Relaxed point defects in Ag2In2Se3S (C2)

Each is one defect in a periodic cell, named by the atoms that it adds and removes. Nearby atoms may have rearranged, and its site needn't be the most stable one. Unless it was free, the lattice is the bulk crystal's, which may come from another functional.

Mg in place of one In atom (Ag12In11MgS6Se18, charge -1), relaxed in r2SCAN+rVV10:
48
Lattice="-6.5161 -9.1972 0.0304 6.5161 -9.1972 -0.0304 -5.4501 0 10.6156" pbc="T T T"
Se 0.039 -13.842 0.009
Ag -1.91 -12.374 0.959
Ag 4.559 -9.251 1.025
Ag -2.003 -6.23 1.01
Se 2.513 -10.857 1.239
Se -4.065 -7.764 1.297
Se 2.501 -4.716 1.267
Mg 0.597 -15.365 1.977
In 0.613 -9.26 1.968
In 0.612 -3.094 1.98
S -1.357 -16.652 2.643
S -1.376 -10.591 2.647
S -1.384 -4.423 2.631
In -3.351 -15.409 3.327
In -3.37 -9.223 3.266
In -3.402 -3.126 3.343
Se 1.239 -7.798 4.021
Se -5.25 -4.745 4.013
Se -5.236 -10.854 4.063
Ag -0.761 -12.367 4.288
Ag -7.286 -9.239 4.279
Ag -0.819 -6.209 4.271
Se -2.757 -13.819 5.305
Se -2.755 -7.701 5.291
Se -2.707 -1.551 5.294
Ag -4.706 -6.145 6.241
Ag -4.72 -12.339 6.316
Ag 1.819 -9.306 6.258
Se -0.238 -10.882 6.546
Se -0.244 -4.753 6.537
Se -6.729 -7.784 6.575
In -2.114 -15.375 7.277
In -2.096 -9.225 7.271
In -2.105 -3.109 7.277
S -4.111 -16.715 7.929
S -4.095 -10.556 7.947
S -4.081 -4.451 7.984
In -6.092 -9.233 8.63
In -6.08 -3.118 8.636
In -6.073 -15.338 8.668
Se -1.43 -7.809 9.333
Se -7.973 -10.856 9.361
Se -7.969 -4.734 9.366
Ag -3.526 -12.336 9.596
Ag -9.983 -9.215 9.693
Ag -3.466 -6.211 9.655
Se -5.458 -7.686 10.613
Se -5.459 -1.547 10.605

Mg in place of one In atom (Ag12In11MgS6Se18, charge +1), relaxed in r2SCAN+rVV10:
48
Lattice="-6.5161 -9.1972 0.0304 6.5161 -9.1972 -0.0304 -5.4501 0 10.6156" pbc="T T T"
Ag -2.006 -12.385 0.932
Ag -1.823 -6.195 0.948
Ag 4.422 -9.396 1.003
Se 2.383 -10.982 1.224
Se 2.494 -4.788 1.252
Mg -0.01 -15.292 1.761
In 0.779 -2.997 1.941
In 0.593 -9.275 1.982
Se -4.069 -7.013 2.018
S -1.541 -10.481 2.503
S -1.202 -4.37 2.565
S -1.508 -16.826 2.693
In -3.262 -3.201 3.229
In -3.457 -15.481 3.334
In -3.333 -9.102 3.567
Se -4.826 -5.361 3.675
Se -5.234 -10.765 4.071
Se 1.184 -7.875 4.07
Ag -0.7 -6.094 4.258
Ag -7.397 -9.34 4.431
Ag -1.256 -11.909 4.474
Se -2.699 -13.891 5.254
Se -2.876 -1.659 5.263
Se -2.507 -7.655 5.508
Ag -4.622 -12.327 6.197
Ag 1.832 -9.197 6.326
Ag -4.656 -6.298 6.299
Se -0.187 -4.683 6.483
Se -0.141 -10.91 6.618
Se -6.731 -7.842 6.565
In -2.099 -3.138 7.248
In -2.036 -15.369 7.276
In -2.023 -9.307 7.425
S -4.086 -10.585 7.916
S -4.068 -4.518 7.92
S -4.091 -16.593 7.97
In -6.143 -15.292 8.604
In -6.077 -9.272 8.631
In -6.002 -3.172 8.707
Ag -10.106 -9.416 9.228
Se -8.002 -10.862 9.337
Se -1.364 -7.823 9.423
Se -7.922 -4.763 9.382
Ag -3.412 -12.349 9.515
Ag -3.411 -6.231 9.623
Se -5.465 -13.711 10.493
Se -5.413 -7.722 10.596
Se -5.418 -1.472 10.602

Zn in place of one In atom (Ag12In11S6Se18Zn, charge -1), relaxed in r2SCAN+rVV10:
48
Lattice="-6.5161 -9.1972 0.0304 6.5161 -9.1972 -0.0304 -5.4501 0 10.6156" pbc="T T T"
Se -0.02 -7.669 0.003
Se 0.058 -13.897 0.108
Ag -1.901 -12.359 0.959
Ag 4.57 -9.218 1.029
Ag -2.051 -6.214 0.989
Se 2.533 -10.843 1.256
Se -4.131 -7.711 1.342
Se 2.517 -4.712 1.258
Zn 0.599 -15.381 1.982
In 0.621 -9.243 1.967
In 0.612 -3.105 1.982
S -1.256 -16.623 2.633
S -1.379 -10.56 2.649
S -1.365 -4.458 2.657
In -3.273 -15.387 3.307
In -3.375 -9.188 3.29
In -3.4 -3.16 3.333
Se -5.28 -4.787 3.925
Se 1.317 -7.785 4.002
Se -5.226 -10.854 4.058
Ag -0.738 -12.352 4.293
Ag -7.286 -9.237 4.291
Ag -0.718 -6.187 4.355
Se -2.733 -13.815 5.312
Se -2.728 -7.679 5.312
Se -2.714 -1.574 5.287
Ag 1.816 -9.272 6.225
Ag -4.763 -6.127 6.157
Ag -4.713 -12.325 6.283
Se -0.226 -10.877 6.545
Se -6.736 -7.813 6.58
Se -0.216 -4.75 6.609
In -2.106 -15.386 7.279
In -2.098 -9.235 7.278
In -2.108 -3.113 7.286
S -4.091 -4.476 7.948
S -4.095 -16.73 7.951
S -4.081 -10.584 7.981
In -6.075 -9.241 8.644
In -6.068 -3.118 8.634
In -6.044 -15.356 8.727
Se -1.426 -7.82 9.345
Se -7.967 -10.86 9.372
Se -7.963 -4.732 9.358
Ag -3.531 -12.356 9.682
Ag -3.447 -6.198 9.665
Ag -9.953 -9.186 9.77
Se -5.452 -1.554 10.608

Zn in place of one In atom (Ag12In11S6Se18Zn, charge +1), relaxed in r2SCAN+rVV10:
48
Lattice="-6.5161 -9.1972 0.0304 6.5161 -9.1972 -0.0304 -5.4501 0 10.6156" pbc="T T T"
Ag -2.034 -12.349 0.948
Ag -1.849 -6.192 0.944
Ag 4.459 -9.357 1.014
Se 2.477 -4.77 1.217
Se 2.424 -10.953 1.251
Zn -0.008 -15.329 1.718
In 0.608 -9.254 1.983
Se -4.119 -7.021 1.973
In 0.741 -3.015 1.95
S -1.521 -10.468 2.516
S -1.211 -4.415 2.604
S -1.426 -16.754 2.654
In -3.284 -3.239 3.242
In -3.402 -15.425 3.293
In -3.346 -9.093 3.532
Se -4.897 -5.376 3.625
Se -5.232 -10.77 4.066
Se 1.271 -7.856 4.052
Ag -0.648 -6.124 4.31
Ag -7.383 -9.31 4.385
Ag -1.249 -11.883 4.496
Se -2.842 -1.66 5.247
Se -2.686 -13.878 5.257
Se -2.519 -7.666 5.49
Ag -4.623 -12.321 6.195
Ag -4.667 -6.289 6.241
Ag 1.872 -9.2 6.317
Se -0.168 -4.699 6.533
Se -0.132 -10.874 6.623
Se -6.736 -7.846 6.558
In -2.098 -3.145 7.239
In -2.042 -15.373 7.275
In -2.05 -9.31 7.422
S -4.089 -4.513 7.878
S -4.086 -16.605 7.99
S -4.084 -10.623 7.958
In -6.072 -9.278 8.62
In -6.141 -15.325 8.651
In -6.014 -3.168 8.693
Se -7.99 -10.877 9.33
Ag -10.095 -9.428 9.251
Se -1.409 -7.823 9.425
Se -7.934 -4.755 9.374
Ag -3.455 -12.375 9.619
Ag -3.453 -6.219 9.593
Se -5.496 -13.772 10.595
Se -5.431 -7.721 10.592
Se -5.424 -1.486 10.603

Bi in place of one Se atom (Ag12BiIn12S6Se17, charge -1), loosely relaxed in r2SCAN+rVV10:
48
Lattice="-6.5161 -9.1972 0.0304 6.5161 -9.1972 -0.0304 -5.4501 0 10.6156" pbc="T T T"
Se -0.133 -13.671 0.016
Se -0.03 -1.516 0.005
Bi -3.882 -7.903 0.818
Ag -2.105 -12.265 1.15
Se 2.529 -10.897 1.214
Ag 4.567 -9.267 1.189
Ag -1.846 -6.129 1.237
Se 2.425 -4.751 1.242
In 0.734 -15.347 1.881
In 0.642 -9.275 1.945
In 0.7 -2.987 2.031
S -1.362 -16.566 2.697
S -1.32 -10.558 2.753
S -1.296 -4.295 2.759
In -3.385 -9.138 3.294
In -3.409 -15.342 3.363
In -3.397 -3.088 3.355
Se 1.287 -7.852 4.027
Se -5.192 -4.769 4.089
Se -5.16 -10.877 4.187
Ag -7.222 -9.284 4.166
Ag -0.795 -6.299 4.165
Ag -0.724 -12.422 4.26
Se -2.747 -13.764 5.327
Se -2.701 -1.492 5.289
Se -2.725 -7.664 5.38
Ag 1.806 -9.341 6.343
Ag -4.704 -6.236 6.415
Ag -4.722 -12.382 6.484
Se -0.248 -4.804 6.509
Se -0.261 -10.898 6.562
Se -6.77 -7.832 6.562
In -2.069 -3.125 7.208
In -2.068 -15.342 7.271
In -2.072 -9.207 7.327
S -4.161 -16.58 7.83
S -4.077 -10.537 8.024
S -4.086 -4.39 7.978
In -6.128 -15.293 8.702
In -6.105 -9.224 8.654
In -6.122 -3.103 8.675
Ag -10.158 -9.479 9.133
Se -7.966 -10.909 9.324
Se -1.376 -7.835 9.424
Se -7.924 -4.789 9.412
Ag -3.507 -12.451 9.549
Ag -3.448 -6.255 9.5
Se -5.41 -7.665 10.61

Bi in place of one Se atom (Ag12BiIn12S6Se17, charge +1), loosely relaxed in r2SCAN+rVV10:
48
Lattice="-6.5161 -9.1972 0.0304 6.5161 -9.1972 -0.0304 -5.4501 0 10.6156" pbc="T T T"
Se -0.151 -13.706 0.029
Se 0.011 -7.819 0.05
Se 0.037 -1.461 0.082
Bi -3.666 -7.808 0.719
Ag -1.478 -5.888 0.782
Ag 4.525 -9.274 1.115
Ag -2.065 -12.273 1.171
Se 2.52 -10.91 1.239
Se 2.464 -4.754 1.23
In 0.714 -15.379 1.854
In 0.664 -9.341 2.112
In 0.675 -3.081 2.05
S -1.318 -16.637 2.661
S -1.34 -4.43 2.732
S -1.312 -10.633 2.835
In -3.379 -9.241 3.242
In -3.328 -15.341 3.332
In -3.391 -3.115 3.365
Se -5.201 -10.878 4.139
Se 1.338 -7.794 4.073
Se -5.175 -4.837 4.052
Ag -7.271 -9.307 4.227
Ag -0.766 -6.284 4.339
Ag -0.671 -12.475 4.369
Se -2.764 -13.764 5.323
Se -2.794 -7.67 5.278
Se -2.731 -1.531 5.315
Ag -4.733 -12.368 6.428
Ag 1.85 -9.23 6.362
Ag -4.738 -6.236 6.396
Se -0.201 -10.833 6.55
Se -6.805 -7.818 6.573
Se -0.267 -4.759 6.553
In -2.105 -9.201 7.239
In -2.087 -15.32 7.266
In -2.134 -3.139 7.256
S -4.173 -16.557 7.955
S -4.107 -10.525 7.959
S -4.133 -4.439 8.006
In -6.151 -9.278 8.602
In -6.234 -15.3 8.725
In -6.064 -3.005 8.669
Ag -10.147 -9.434 9.166
Se -8.013 -4.607 9.337
Se -8.015 -10.91 9.386
Se -1.494 -7.847 9.379
Ag -3.651 -12.33 9.596
Ag -3.567 -6.271 9.61

Bi in place of one Se atom (Ag12BiIn12S6Se17, atomic moments summing to 0.7 μB), loosely relaxed in r2SCAN+rVV10:
48
Lattice="-6.5161 -9.1972 0.0304 6.5161 -9.1972 -0.0304 -5.4501 0 10.6156" pbc="T T T"
Se -0.15 -13.7 0.03
Se 0.059 -7.758 0.004
Se 0.012 -1.492 0.052
Bi -3.764 -7.817 0.818
Ag -1.593 -5.949 0.889
Ag 4.543 -9.267 1.126
Ag -2.073 -12.252 1.159
Se 2.526 -10.906 1.233
Se 2.458 -4.744 1.228
In 0.677 -15.376 1.885
In 0.65 -9.309 2.028
In 0.677 -3.055 2.04
S -1.362 -16.621 2.693
S -1.321 -4.387 2.749
S -1.307 -10.605 2.811
In -3.382 -15.339 3.342
In -3.372 -9.209 3.293
In -3.396 -3.117 3.357
Se 1.307 -7.821 4.047
Se -5.184 -4.815 4.07
Se -5.192 -10.883 4.152
Ag -7.258 -9.307 4.217
Ag -0.786 -6.298 4.286
Ag -0.683 -12.452 4.351
Se -2.762 -13.762 5.313
Se -2.768 -7.674 5.344
Se -2.725 -1.528 5.299
Ag 1.841 -9.278 6.348
Ag -4.738 -12.379 6.429
Ag -4.731 -6.238 6.398
Se -0.267 -4.779 6.535
Se -0.222 -10.855 6.559
Se -6.799 -7.822 6.568
In -2.112 -3.132 7.24
In -2.092 -15.329 7.256
In -2.092 -9.212 7.294
S -4.167 -16.571 7.897
S -4.105 -10.537 7.97
S -4.12 -4.418 7.986
In -6.134 -9.256 8.621
In -6.176 -15.297 8.707
In -6.085 -3.042 8.672
Ag -10.14 -9.443 9.178
Se -7.997 -4.658 9.344
Se -7.991 -10.914 9.357
Se -1.429 -7.84 9.4
Ag -3.615 -12.355 9.594
Ag -3.483 -6.24 9.558

Si in place of one Se atom (Ag12In12S6Se17Si, charge -2), loosely relaxed in r2SCAN+rVV10:
48
Lattice="-6.5161 -9.1972 0.0304 6.5161 -9.1972 -0.0304 -5.4501 0 10.6156" pbc="T T T"
Se -0.088 -13.756 0.023
Se -0.027 -7.64 0.002
Si -3.806 -7.795 0.983
Ag -2.032 -12.258 1.075
Ag 4.592 -9.262 1.138
Se 2.528 -10.87 1.212
Se 2.457 -4.715 1.252
Ag -2.052 -6.187 1.388
In 0.906 -15.481 1.844
In 0.606 -9.273 1.919
In 0.704 -2.96 2.026
S -1.309 -16.582 2.669
S -1.348 -10.548 2.737
S -1.296 -4.267 2.736
In -3.443 -9.055 3.124
In -3.352 -15.364 3.333
In -3.402 -3.073 3.356
Se 1.271 -7.816 3.98
Se -5.223 -4.738 4.046
Ag -0.848 -6.3 4.147
Se -5.128 -10.845 4.162
Ag -7.211 -9.266 4.205
Ag -0.767 -12.4 4.267
Se -2.747 -13.809 5.344
Se -2.755 -7.704 5.345
Se -2.702 -1.484 5.294
Ag 1.758 -9.324 6.246
Ag -4.67 -6.177 6.346
Ag -4.725 -12.377 6.435
Se -0.249 -4.811 6.497
Se -0.278 -10.898 6.57
Se -6.743 -7.794 6.571
In -2.061 -3.115 7.222
In -2.1 -15.375 7.321
In -2.105 -9.207 7.309
S -4.158 -16.677 7.841
S -4.091 -10.558 8.027
S -4.078 -4.388 7.989
In -6.092 -15.326 8.676
In -6.105 -9.212 8.656
In -6.115 -3.094 8.685
Se -7.98 -10.875 9.314
Se -1.402 -7.818 9.396
Se -7.91 -4.795 9.438
Ag -3.503 -12.461 9.572
Ag -3.486 -6.247 9.56
Ag -9.946 -9.129 9.675
Se -5.422 -1.486 10.601

Si in place of one Se atom (Ag12In12S6Se17Si, atomic moments summing to 1.2 μB), loosely relaxed in r2SCAN+rVV10:
48
Lattice="-6.5161 -9.1972 0.0304 6.5161 -9.1972 -0.0304 -5.4501 0 10.6156" pbc="T T T"
Se -0.002 -7.696 0.027
Se 0.022 -1.509 0.037
Ag -1.999 -6.232 0.983
Ag -2.04 -12.276 1.107
Ag 4.554 -9.261 1.094
Si -3.902 -7.793 1.109
Se 2.53 -10.888 1.225
Se 2.478 -4.742 1.235
In 0.736 -15.393 1.786
In 0.666 -9.278 2.002
In 0.656 -3.082 2.026
S -1.368 -4.43 2.623
S -1.307 -16.636 2.663
S -1.266 -10.63 2.769
In -3.294 -9.208 3.164
In -3.333 -15.366 3.321
In -3.387 -3.124 3.343
Se 1.294 -7.787 4.036
Se -5.207 -4.819 4.003
Se -5.155 -10.837 4.076
Ag -7.249 -9.294 4.261
Ag -0.8 -6.224 4.261
Ag -0.717 -12.456 4.363
Se -2.776 -13.804 5.33
Se -2.745 -7.698 5.269
Se -2.723 -1.534 5.293
Ag 1.814 -9.26 6.291
Ag -4.68 -6.212 6.319
Ag -4.739 -12.32 6.354
Se -0.26 -4.74 6.522
Se -0.217 -10.886 6.57
Se -6.755 -7.801 6.57
In -2.089 -9.221 7.248
In -2.103 -15.369 7.282
In -2.116 -3.098 7.277
S -4.122 -16.685 7.98
S -4.098 -10.535 7.961
S -4.108 -4.438 7.976
In -6.105 -9.226 8.637
In -6.141 -15.333 8.652
In -6.086 -3.084 8.685
Se -7.989 -10.849 9.384
Se -1.43 -7.844 9.357
Se -7.992 -4.719 9.384
Ag -3.564 -12.349 9.575
Ag -3.468 -6.241 9.585
Ag -9.97 -9.164 9.735
Se -5.571 -13.723 10.583

Si in place of one Se atom (Ag12In12S6Se17Si, charge +2), loosely relaxed in r2SCAN+rVV10:
48
Lattice="-6.5161 -9.1972 0.0304 6.5161 -9.1972 -0.0304 -5.4501 0 10.6156" pbc="T T T"
Se 0.037 -1.553 0.011
Se -0.354 -7.579 0.091
Ag -2.735 -6.411 0.972
Ag -2.163 -12.34 1.076
Ag 4.643 -9.209 1.117
Se 2.445 -4.87 1.233
Se 2.57 -10.715 1.268
Si -4.496 -8.168 1.42
In 1.258 -14.708 1.633
In 0.569 -9.174 1.932
In 0.534 -3.217 1.945
S -6.506 -7.776 2.101
S -1.533 -4.537 2.486
S -1.277 -10.689 2.678
In -3.383 -9.578 3.338
In -3.28 -2.938 3.408
In -3.966 -15.034 3.623
Ag -7.071 -9.261 4.088
Se 1.229 -7.899 4.149
Se -5.111 -4.634 4.076
Se -5.259 -11.188 4.154
Ag -0.767 -6.163 4.22
Ag -0.648 -12.326 4.419
Se -2.735 -7.763 5.145
Se -2.57 -1.387 5.329
Se -2.707 -13.722 5.396
Ag -4.62 -6.291 6.283
Ag 1.939 -9.284 6.483
Se -6.764 -7.785 6.481
Se -0.25 -4.769 6.533
Ag -4.697 -12.38 6.627
Se -0.181 -10.802 6.608
In -2.058 -15.358 7.309
In -2.07 -9.136 7.273
In -2.086 -3.079 7.254
S -4.056 -4.479 7.91
S -4.103 -10.395 7.977
S -4.08 -16.634 8.109
In -6.159 -9.147 8.62
In -6.025 -3.134 8.614
In -6.157 -15.321 8.703
Se -7.985 -10.844 9.382
Se -1.493 -7.76 9.424
Se -7.95 -4.687 9.376
Ag -3.387 -12.174 9.556
Ag -3.705 -6.339 9.573
Ag -9.996 -9.23 9.7
Se -5.527 -13.501 10.458

Si in place of one Se atom (Ag12In12S6Se17Si, charge -1, atomic moments summing to 0.5 μB), loosely relaxed in r2SCAN+rVV10:
48
Lattice="-6.5161 -9.1972 0.0304 6.5161 -9.1972 -0.0304 -5.4501 0 10.6156" pbc="T T T"
Ag 4.557 -9.229 1.039
Ag -2.029 -6.266 1.025
Ag -1.809 -12.285 1.061
Se 2.525 -10.854 1.25
Se 2.614 -4.706 1.225
Se -4.074 -7.843 1.286
In 0.569 -15.244 1.819
In 0.687 -3.104 1.939
In 0.642 -9.232 1.969
S -1.365 -4.395 2.554
S -1.312 -16.696 2.733
S -1.354 -10.508 2.752
In -3.322 -15.377 3.335
In -3.39 -3.138 3.344
In -3.406 -9.2 3.359
Se 1.292 -7.788 4.025
Se -5.185 -10.939 4.085
Ag -0.779 -6.207 4.144
Se -5.159 -4.838 4.108
Ag -0.684 -12.447 4.192
Ag -7.226 -9.34 4.325
Se -2.723 -13.79 5.306
Se -2.723 -7.626 5.304
Se -2.723 -1.563 5.304
Ag 1.785 -9.337 6.285
Ag -4.762 -12.445 6.42
Se -0.258 -10.936 6.523
Ag -4.668 -6.209 6.463
Se -0.286 -4.839 6.5
Se -6.738 -7.79 6.586
In -2.122 -15.377 7.277
In -2.04 -9.2 7.25
In -2.057 -3.14 7.262
S -4.133 -16.695 7.879
S -4.092 -10.507 7.858
S -4.081 -4.398 8.054
In -6.089 -9.232 8.642
In -6.131 -3.104 8.668
In -6.015 -15.242 8.789
Se -1.373 -7.842 9.322
Se -7.972 -10.856 9.358
Se -8.058 -4.705 9.385
Ag -3.637 -12.288 9.547
Ag -10.005 -9.233 9.57
Ag -3.419 -6.267 9.589
Si -5.449 -13.564 10.613
Se -5.449 -7.66 10.613
Se -5.449 -1.521 10.612

Si in place of one Se atom (Ag12In12S6Se17Si, charge +1, atomic moments summing to 0.6 μB), loosely relaxed in r2SCAN+rVV10:
48
Lattice="-6.5161 -9.1972 0.0304 6.5161 -9.1972 -0.0304 -5.4501 0 10.6156" pbc="T T T"
Se -0.346 -7.586 0.087
Ag -2.707 -6.42 1.035
Ag -2.147 -12.338 1.082
Ag 4.674 -9.194 1.131
Se 2.436 -4.849 1.237
Se 2.589 -10.71 1.259
Si -4.525 -8.178 1.346
In 1.289 -14.759 1.677
In 0.576 -9.192 1.918
In 0.546 -3.154 1.94
S -6.535 -7.761 2.168
S -1.49 -4.498 2.509
S -1.302 -10.642 2.666
In -3.393 -9.437 3.301
In -3.274 -2.94 3.397
In -3.994 -15.019 3.62
Se -5.187 -11.166 4.145
Ag -7.033 -9.282 4.115
Se 1.234 -7.908 4.129
Se -5.117 -4.603 4.098
Ag -0.767 -6.178 4.208
Ag -0.674 -12.307 4.374
Se -2.712 -7.746 5.21
Se -2.556 -1.397 5.323
Se -2.703 -13.728 5.385
Ag -4.626 -6.286 6.292
Ag 1.923 -9.352 6.451
Se -6.765 -7.783 6.492
Se -0.241 -4.772 6.538
Ag -4.691 -12.376 6.63
Se -0.22 -10.828 6.602
In -2.095 -15.383 7.299
In -2.061 -9.131 7.311
In -2.08 -3.086 7.252
S -4.056 -4.478 7.919
S -4.126 -16.649 8.018
S -4.104 -10.393 7.995
In -6.174 -9.157 8.624
In -6.063 -3.173 8.605
In -6.135 -15.311 8.716
Se -7.993 -10.856 9.372
Se -1.478 -7.747 9.446
Se -7.974 -4.733 9.373
Ag -3.393 -12.193 9.558
Ag -3.7 -6.339 9.583
Ag -10.005 -9.227 9.667
Se -5.511 -13.523 10.502
Se -5.452 -1.596 10.573

Pd in place of one In atom (Ag12In11PdS6Se18, charge -1, atomic moments summing to 1.6 μB), loosely relaxed in r2SCAN+rVV10:
48
Lattice="-6.5161 -9.1972 0.0304 6.5161 -9.1972 -0.0304 -5.4501 0 10.6156" pbc="T T T"
Se 0.08 -13.954 0.182
Ag -1.878 -12.412 0.964
Ag -1.821 -6.174 1.001
Ag 4.513 -9.258 1.057
Se 2.501 -10.894 1.26
Se -3.911 -7.653 1.252
Se 2.474 -4.691 1.255
Pd 0.592 -15.631 2.026
In 0.621 -9.273 1.983
In 0.62 -3.042 1.982
S -1.464 -16.605 2.632
S -1.38 -10.597 2.648
S -1.355 -4.389 2.673
In -3.346 -9.16 3.246
In -3.455 -15.384 3.343
In -3.442 -3.179 3.364
Se -5.295 -4.864 3.919
Se -5.239 -10.775 4.05
Se 1.187 -7.813 4.054
Ag -7.331 -9.188 4.226
Ag -0.712 -12.395 4.268
Ag -0.836 -6.175 4.323
Se -2.747 -13.809 5.304
Se -2.777 -7.685 5.329
Se -2.708 -1.559 5.284
Ag -4.746 -6.109 6.237
Ag -4.707 -12.299 6.267
Ag 1.853 -9.279 6.285
Se -0.215 -10.874 6.516
Se -6.742 -7.804 6.567
Se -0.204 -4.744 6.597
In -2.094 -15.359 7.281
In -2.085 -9.239 7.277
In -2.073 -3.09 7.282
S -4.083 -4.424 7.944
S -4.081 -16.703 7.967
S -4.067 -10.603 7.99
In -6.061 -9.239 8.625
In -6.072 -3.07 8.636
In -6.041 -15.331 8.739
Se -1.406 -7.823 9.34
Se -7.936 -10.866 9.389
Se -7.933 -4.713 9.365
Ag -3.579 -12.425 9.644
Ag -3.417 -6.178 9.604
Ag -9.92 -9.188 9.743
Se -5.372 -7.701 10.596
Se -5.449 -1.488 10.603

Pd in place of one In atom (Ag12In11PdS6Se18, charge +1), loosely relaxed in r2SCAN+rVV10:
48
Lattice="-6.5161 -9.1972 0.0304 6.5161 -9.1972 -0.0304 -5.4501 0 10.6156" pbc="T T T"
Se 0.062 -14.023 0.244
Ag -1.863 -12.373 0.881
Ag -1.805 -6.178 0.899
Ag 4.547 -9.215 1.019
Se 2.487 -4.657 1.24
Se 2.536 -10.864 1.308
Se -3.942 -7.548 1.295
In 0.602 -9.272 2.015
In 0.586 -3.07 1.986
Pd 0.541 -15.662 2.059
S -1.506 -16.575 2.634
S -1.408 -10.615 2.643
S -1.347 -4.493 2.684
In -3.529 -15.334 3.345
In -3.354 -9.157 3.291
In -3.406 -3.242 3.342
Se -5.366 -4.902 3.894
Se -5.304 -10.732 4.019
Se 1.184 -7.807 4.077
Ag -0.71 -12.343 4.339
Ag -7.376 -9.125 4.26
Ag -0.817 -6.15 4.464
Se -2.736 -13.812 5.299
Se -2.701 -1.607 5.263
Se -2.777 -7.704 5.368
Ag -4.697 -12.235 6.158
Ag -4.764 -6.122 6.191
Ag 1.911 -9.267 6.26
Se -0.171 -10.845 6.52
Se -6.741 -7.819 6.573
Se -0.139 -4.716 6.664
In -2.094 -15.362 7.281
In -2.114 -9.306 7.306
In -2.066 -3.109 7.296
S -4.085 -4.465 7.898
S -4.056 -16.748 7.999
S -4.071 -10.705 8.031
In -6.028 -9.271 8.628
In -6.047 -3.079 8.621
In -6.041 -15.412 8.74
Se -1.451 -7.829 9.349
Se -7.939 -4.689 9.348
Se -7.962 -10.84 9.401
Ag -3.433 -6.138 9.632
Ag -3.574 -12.435 9.79
Ag -9.928 -9.148 9.837
Se -5.351 -7.727 10.596
Se -5.446 -1.498 10.61

Pd in place of one In atom (Ag12In11PdS6Se18, charge +3, atomic moments summing to 1.5 μB), relaxed in r2SCAN+rVV10:
48
Lattice="-6.5161 -9.1972 0.0304 6.5161 -9.1972 -0.0304 -5.4501 0 10.6156" pbc="T T T"
Se 0.019 -7.708 0.004
Se 0.055 -13.937 0.134
Ag -1.865 -12.35 0.869
Ag -1.928 -6.225 0.908
Ag 4.576 -9.205 0.982
Se 2.544 -4.689 1.21
Se 2.566 -10.845 1.27
Se -4.073 -7.593 1.329
Pd 0.559 -15.421 2.027
In 0.626 -9.274 2.01
In 0.615 -3.115 1.962
S -1.323 -16.652 2.619
S -1.375 -10.635 2.649
S -1.342 -4.53 2.653
In -3.391 -15.381 3.296
In -3.334 -9.204 3.301
In -3.332 -3.174 3.325
Se -5.299 -4.815 3.946
Se -5.29 -10.773 4.006
Se 1.241 -7.773 4.038
Ag -7.335 -9.174 4.34
Ag -0.711 -12.343 4.378
Ag -0.799 -6.174 4.434
Se -2.734 -13.81 5.271
Se -2.749 -7.696 5.345
Se -2.72 -1.568 5.285
Ag -4.723 -12.271 6.143
Ag 1.881 -9.231 6.225
Ag -4.726 -6.134 6.184
Se -0.161 -10.834 6.529
Se -6.724 -7.786 6.571
Se -0.179 -4.708 6.627
In -2.117 -15.357 7.271
In -2.125 -9.32 7.303
In -2.097 -3.099 7.3
S -4.094 -4.485 7.916
S -4.072 -16.759 7.995
S -4.101 -10.702 7.987
In -6.049 -9.263 8.617
In -6.062 -3.096 8.623
In -6.078 -15.423 8.679
Se -7.977 -10.825 9.406
Se -1.489 -7.82 9.354
Se -7.969 -4.699 9.351
Ag -3.543 -12.382 9.748
Ag -3.493 -6.17 9.655
Ag -9.955 -9.158 9.823
Se -5.436 -1.521 10.609

Pd in place of one In atom (Ag12In11PdS6Se18, charge -3), loosely relaxed in r2SCAN+rVV10:
48
Lattice="-6.5161 -9.1972 0.0304 6.5161 -9.1972 -0.0304 -5.4501 0 10.6156" pbc="T T T"
Se -0.042 -7.7 0.019
Se 0.024 -1.557 0.013
Ag -2.068 -6.299 1.107
Ag 4.581 -9.311 1.207
Pd 0.32 -15.265 1.264
Ag -1.981 -12.348 1.256
Se 2.526 -10.875 1.288
Se -4.223 -7.698 1.273
Se 2.493 -4.758 1.293
In 0.608 -9.286 1.994
In 0.607 -3.117 2.023
S -1.202 -16.592 2.603
S -1.394 -4.452 2.677
S -1.403 -10.503 2.819
In -3.481 -9.123 3.24
In -3.255 -15.494 3.329
In -3.505 -3.227 3.398
Se -5.341 -4.928 3.695
Se 1.256 -7.808 4.036
Se -5.23 -10.899 4.116
Ag -7.341 -9.288 4.177
Ag -0.676 -12.469 4.27
Ag -0.748 -6.137 4.422
Se -2.766 -13.83 5.321
Se -2.806 -7.61 5.291
Se -2.678 -1.649 5.339
Ag -4.85 -5.978 6.075
Ag 1.856 -9.324 6.255
Ag -4.843 -12.5 6.389
Se -0.236 -10.897 6.544
Se -6.764 -7.793 6.553
Se -0.213 -4.998 6.838
In -2.057 -9.144 7.224
In -2.142 -15.395 7.296
In -1.998 -3.223 7.311
S -4.105 -10.49 7.786
S -4.118 -16.741 7.971
S -4.088 -4.494 7.961
In -6.109 -9.234 8.615
In -6.055 -3.114 8.65
In -5.902 -15.462 9.287
Ag -3.29 -12.16 9.405
Se -7.93 -10.904 9.389
Se -1.446 -7.924 9.416
Se -7.933 -4.757 9.389
Ag -3.454 -6.267 9.628
Ag -9.843 -9.22 9.726
Se -5.399 -13.247 10.513
